Relaxed structures: Pna21 BiInO3(110) on Fm-3m MgO(100)

1 cell of BiInO3(110) on 8 of MgO(100), with [001] along [001]; the film is strained by +2.1% and +0.6% in the plane and −1.0% along its normal. The learned potential PET-MAD placed the film on the substrate, for up to three pairs of terminations. DFT then relaxed up to 6 Å on each side of the interface, with the rest of the substrate held and the rest of the film rigid, and the same atoms of each slab alone.

The strained slab of Pna21 BiInO3(110) alone (20 Bi, 20 In and 60 O atoms), relaxed in r2SCAN+rVV10:
100
Lattice="5.9181 5.9181 0 -5.9181 5.9181 0 0 0 34.56" pbc="T T F"
Bi -2.401 4.28 6.796
O -1.872 6.194 7.233
O -0.686 3.342 7.293
Bi -2.423 9.17 7.723
O 2.199 4.722 8.535
O -0.961 10.715 8.526
O -3.485 4.37 8.734
O -3.904 7.879 8.729
In 0.463 3.468 9.005
In -2.344 6.343 9.241
In 3.512 6.268 9.245
In 0.617 9.347 9.271
O -1.256 8.229 9.385
O 1.782 7.553 9.676
O -1.133 1.955 9.891
O -0.857 4.873 9.964
Bi -2.292 3.579 10.944
Bi 0.626 0.828 10.971
O 1.153 2.895 11.196
O 3.425 5.466 11.216
O -3.068 6.128 11.24
O 0.168 9.835 11.275
Bi 1.007 6.295 11.419
Bi -1.937 9.206 11.48
O -0.628 7.446 12.552
O 2.249 7.719 12.588
O -1.192 4.221 12.829
O -0.346 1.223 12.957
In 0.719 3.211 13.232
In -2.232 6.169 13.22
In 3.689 6.158 13.221
In 0.728 9.122 13.233
O 1.701 5.094 13.495
O -1.22 10.16 13.623
O -3.925 4.806 13.884
O -3.645 7.667 13.914
Bi -2.154 3.478 15.009
Bi -5.105 6.4 14.986
O -1.569 5.613 15.233
O 0.637 8.267 15.214
O 0.06 2.948 15.293
O 3.306 6.655 15.272
Bi 1.178 6.047 15.498
Bi -1.81 9.02 15.516
O 2.506 4.295 16.617
O -0.549 10.493 16.584
O -3.97 7 16.881
O -3.125 4.002 17.009
In 0.908 3.03 17.272
In -2.06 5.989 17.284
In 3.867 5.982 17.285
In 0.91 8.937 17.274
O -1.078 7.873 17.547
O 1.919 7.02 17.675
O -0.786 1.666 17.936
O -0.506 4.528 17.967
Bi -1.966 3.26 19.038
Bi -4.933 6.257 19.061
O 1.57 2.473 19.285
O 3.777 5.127 19.266
O -2.719 5.727 19.345
O 0.528 9.434 19.324
Bi 1.33 5.881 19.568
Bi -1.6 8.826 19.551
O 2.59 7.354 20.636
O -0.273 7.074 20.669
O -0.831 3.861 20.933
O 0.014 0.862 21.061
In 1.079 2.85 21.336
In -1.871 5.808 21.324
In 4.049 5.797 21.326
In 1.088 8.761 21.337
O 2.062 4.733 21.599
O -0.859 9.799 21.728
O -3.55 4.446 21.999
O -3.27 7.33 21.972
Bi -1.8 3.149 23.077
Bi -4.715 6.091 23.138
O 0.391 2.572 23.343
O -1.161 5.248 23.287
O 1.051 7.937 23.328
O 3.739 6.231 23.359
Bi 1.671 5.709 23.599
Bi -1.499 8.702 23.609
O -0.208 10.148 24.588
O 2.792 3.948 24.683
O -3.457 6.856 24.887
O -2.775 3.827 25.179
In 1.186 2.672 25.322
In -1.655 5.707 25.294
In 1.256 8.658 25.33
In 4.308 5.532 25.576
O 2.805 7.089 25.824
O -0.716 7.521 25.825
O -0.358 1.356 26.029
O -0.285 4.12 26.033
Bi -1.827 2.662 26.833
O 4.185 4.386 27.289
O 1.113 9.111 27.337
Bi -0.797 8.587 27.78
